Relaxed surfaces of SiRu2AlGe (P4/mmm)

Miller indices refer to the conventional cell with roughly a = 3.0 Å, c = 16.4 Å. A slab's termination, or an adsorbate's site, needn't be the most stable one. Unless it was free, the lattice is the bulk crystal's, which may come from another functional.

A (001) slab (2 Al, 2 Ge, 4 Ru and 2 Si atoms), relaxed in RPBE:
10
Lattice="2.9987 0 0 0 2.9987 0 0 0 28.5813" pbc="T T F"
Ge 0 0 7.203
Ru 1.499 1.499 8.659
Al 0 0 10.197
Ru 1.499 1.499 11.847
Si 0 0 13.11
Si 0 0 15.472
Ru 1.499 1.499 16.734
Al 0 0 18.384
Ru 1.499 1.499 19.923
Ge 0 0 21.379

A (001) slab with CO added as an adsorbate (8 Al, 1 C, 8 Ge, 1 O, 16 Ru and 8 Si atoms), relaxed in RPBE with the first 28 atoms held:
42
Lattice="5.9975 0 0 0 5.9975 0 0 0 28.5813" pbc="T T F"
Ge 0 0 5.953
Ge 2.999 0 5.953
Ge 0 2.999 5.953
Ge 2.999 2.999 5.953
Ru 1.499 1.499 7.409
Ru 4.498 1.499 7.409
Ru 1.499 4.498 7.409
Ru 4.498 4.498 7.409
Al 0 0 8.947
Al 2.999 0 8.947
Al 0 2.999 8.947
Al 2.999 2.999 8.947
Ru 1.499 1.499 10.597
Ru 4.498 1.499 10.597
Ru 1.499 4.498 10.597
Ru 4.498 4.498 10.597
Si 0 0 11.86
Si 2.999 0 11.86
Si 0 2.999 11.86
Si 2.999 2.999 11.86
Si 0 0 14.222
Si 2.999 0 14.222
Si 0 2.999 14.222
Si 2.999 2.999 14.222
Ru 1.499 1.499 15.484
Ru 4.498 1.499 15.484
Ru 1.499 4.498 15.484
Ru 4.498 4.498 15.484
Al 3.032 0 17.141
Al 5.964 0 17.14
Al 3.033 2.999 17.126
Al 5.963 2.999 17.126
Ru 1.499 1.507 18.595
Ru 1.499 4.492 18.594
Ru 4.497 1.501 18.799
Ru 4.497 4.497 18.8
Ge 0.081 2.999 20.092
Ge 2.917 2.999 20.093
Ge 0.092 0.001 20.169
Ge 2.906 0.001 20.177
C 1.498 2.999 21.815
O 1.498 2.997 22.987

A (001) slab with CO added as an adsorbate (8 Al, 1 C, 8 Ge, 1 O, 16 Ru and 8 Si atoms), relaxed in RPBE with the first 28 atoms held:
42
Lattice="5.9975 0 0 0 5.9975 0 0 0 28.5813" pbc="T T F"
Ge 0 0 5.953
Ge 2.999 0 5.953
Ge 0 2.999 5.953
Ge 2.999 2.999 5.953
Ru 1.499 1.499 7.409
Ru 4.498 1.499 7.409
Ru 1.499 4.498 7.409
Ru 4.498 4.498 7.409
Al 0 0 8.947
Al 2.999 0 8.947
Al 0 2.999 8.947
Al 2.999 2.999 8.947
Ru 1.499 1.499 10.597
Ru 4.498 1.499 10.597
Ru 1.499 4.498 10.597
Ru 4.498 4.498 10.597
Si 0 0 11.86
Si 2.999 0 11.86
Si 0 2.999 11.86
Si 2.999 2.999 11.86
Si 0 0 14.222
Si 2.999 0 14.222
Si 0 2.999 14.222
Si 2.999 2.999 14.222
Ru 1.499 1.499 15.484
Ru 4.498 1.499 15.484
Ru 1.499 4.498 15.484
Ru 4.498 4.498 15.484
Al 5.984 0.014 17.099
Al 3.01 2.987 17.116
Al 3.017 0.014 17.159
Al 5.983 2.98 17.159
Ru 1.497 4.5 18.598
Ru 1.495 1.49 18.701
Ru 4.49 1.508 18.744
Ru 4.508 4.502 18.701
Ge 2.966 3.031 20.032
Ge 0.016 5.981 19.971
Ge 0.058 3.055 20.267
Ge 2.942 5.94 20.267
C 0.591 5.407 22.174
O 0.308 5.689 23.258

A (001) slab (8 Al, 8 Ge, 16 Ru and 8 Si atoms), relaxed in RPBE with the first 28 atoms held:
40
Lattice="5.9975 0 0 0 5.9975 0 0 0 28.5813" pbc="T T F"
Ge 0 0 5.953
Ge 2.999 0 5.953
Ge 0 2.999 5.953
Ge 2.999 2.999 5.953
Ru 1.499 1.499 7.409
Ru 4.498 1.499 7.409
Ru 1.499 4.498 7.409
Ru 4.498 4.498 7.409
Al 0 0 8.947
Al 2.999 0 8.947
Al 0 2.999 8.947
Al 2.999 2.999 8.947
Ru 1.499 1.499 10.597
Ru 4.498 1.499 10.597
Ru 1.499 4.498 10.597
Ru 4.498 4.498 10.597
Si 0 0 11.86
Si 2.999 0 11.86
Si 0 2.999 11.86
Si 2.999 2.999 11.86
Si 0 0 14.222
Si 2.999 0 14.222
Si 0 2.999 14.222
Si 2.999 2.999 14.222
Ru 1.499 1.499 15.484
Ru 4.498 1.499 15.484
Ru 1.499 4.498 15.484
Ru 4.498 4.498 15.484
Al 0.001 0 17.129
Al 2.998 0 17.129
Al 0.001 2.999 17.129
Al 2.997 2.999 17.128
Ru 1.499 1.499 18.682
Ru 4.497 1.5 18.676
Ru 1.499 4.499 18.681
Ru 4.497 4.498 18.677
Ge 3.003 0.001 20.118
Ge 5.993 0.001 20.11
Ge 0.001 2.999 20.101
Ge 2.998 2.999 20.101
